Relaxed structures: Pm-3m TiTc(110) on Pm-3m ZrIr3(110)

3 cells of TiTc(110) on 2 of ZrIr3(110), with [1-11] along [1-10]; the film is strained by +4.2% and +4.2% in the plane and −4.4% along its normal. The learned potential PET-MAD placed the film on the substrate, for up to three pairs of terminations. DFT then relaxed up to 6 Å on each side of the interface, with the rest of the substrate held and the rest of the film rigid, and the same atoms of each slab alone.

The strained slab of Pm-3m TiTc(110) alone (18 Tc and 18 Ti atoms), relaxed in r2SCAN+rVV10:
36
Lattice="0 5.5759 0 -7.8855 0 0 0 0 24" pbc="T T F"
Tc -2.683 1.811 6.819
Tc -5.31 3.669 6.819
Tc -0.053 5.528 6.82
Ti -5.308 0.88 6.895
Ti -0.053 2.743 6.895
Ti -2.682 4.604 6.895
Ti -1.368 0.882 8.862
Tc -6.626 1.811 8.853
Ti -3.997 2.74 8.862
Tc -1.369 3.67 8.853
Ti -6.625 4.599 8.862
Tc -3.997 5.529 8.854
Ti -5.313 0.881 10.974
Tc -2.684 1.811 10.958
Ti -0.056 2.74 10.974
Tc -5.313 3.67 10.958
Ti -2.684 4.598 10.974
Tc -0.056 5.528 10.958
Ti -1.372 0.883 13.031
Tc -6.627 1.811 13.041
Ti -4.001 2.741 13.031
Tc -1.37 3.67 13.041
Ti -6.629 4.6 13.031
Tc -3.999 5.528 13.041
Ti -5.309 0.882 15.127
Tc -2.679 1.812 15.13
Ti -0.052 2.741 15.127
Tc -5.308 3.671 15.13
Ti -2.68 4.599 15.127
Tc -0.051 5.53 15.13
Ti -1.364 0.879 17.093
Tc -6.617 1.814 17.13
Ti -3.992 2.738 17.093
Tc -1.361 3.672 17.13
Ti -6.621 4.597 17.093
Tc -3.989 5.531 17.13

The interface (30 Ir, 18 Tc, 18 Ti and 10 Zr atoms), relaxed in r2SCAN+rVV10:
76
Lattice="0 5.5759 0 -7.8855 0 0 0 0 38.4" pbc="T T F"
Ir -5.913 1.425 6.803
Ir -1.971 1.425 6.803
Ir -5.91 4.158 6.801
Ir -1.968 4.158 6.801
Zr -7.884 0.005 8.023
Zr -3.941 0.005 8.023
Ir -7.882 2.791 8.018
Ir -3.939 2.791 8.018
Ir -5.913 1.381 9.446
Ir -1.97 1.381 9.446
Ir -5.915 4.195 9.446
Ir -1.972 4.195 9.446
Ir -7.884 0.001 10.839
Ir -3.941 0.001 10.839
Zr -3.944 2.791 10.83
Zr -0.001 2.791 10.83
Ir -5.914 1.394 12.223
Ir -1.971 1.394 12.223
Ir -5.914 4.182 12.223
Ir -1.971 4.182 12.223
Zr -3.943 0 13.617
Zr 0 0 13.617
Ir -3.943 2.788 13.617
Ir 0 2.788 13.617
Ir -5.917 1.4 15.013
Ir -1.966 1.399 15.02
Ir -5.911 4.181 15.022
Ir -1.97 4.176 15.008
Ir -0.018 0.01 16.375
Zr -3.942 2.782 16.375
Zr -0.002 2.797 16.421
Ir -3.93 5.568 16.397
Ir -5.916 1.41 17.809
Ir -1.985 1.441 17.832
Ir -5.928 4.184 17.813
Ir -1.984 4.185 17.85
Zr -7.882 5.531 18.993
Zr -3.972 0.091 19.099
Ir -4.004 2.884 19.214
Ir -7.707 2.751 19.374
Tc -1.759 3.676 20.601
Tc -6.184 1.271 21.007
Ti -6.243 4.1 21.136
Ti -1.197 0.682 21.398
Ti -3.836 2.136 21.509
Tc -3.671 4.941 21.524
Tc -7.696 5.078 23.207
Ti -7.633 2.299 23.281
Tc -5.136 3.171 23.35
Ti -5.154 0.365 23.411
Tc -2.408 1.324 23.392
Ti -2.363 4.111 23.411
Ti -1.082 0.39 25.429
Tc -6.409 1.323 25.399
Tc -1.084 3.174 25.393
Ti -6.409 4.11 25.433
Tc -3.753 5.033 25.416
Ti -3.761 2.255 25.462
Ti -5.067 0.391 27.492
Tc -2.436 1.319 27.502
Ti -7.696 2.249 27.492
Tc -5.065 3.178 27.502
Ti -2.439 4.108 27.492
Tc -7.693 5.036 27.502
Ti -1.118 0.39 29.588
Tc -6.374 1.321 29.591
Ti -3.747 2.249 29.588
Tc -1.117 3.179 29.591
Ti -6.375 4.108 29.588
Tc -3.746 5.038 29.591
Ti -5.059 0.388 31.554
Tc -2.427 1.322 31.591
Ti -7.687 2.246 31.554
Tc -5.055 3.18 31.591
Ti -2.43 4.105 31.554
Tc -7.684 5.039 31.591
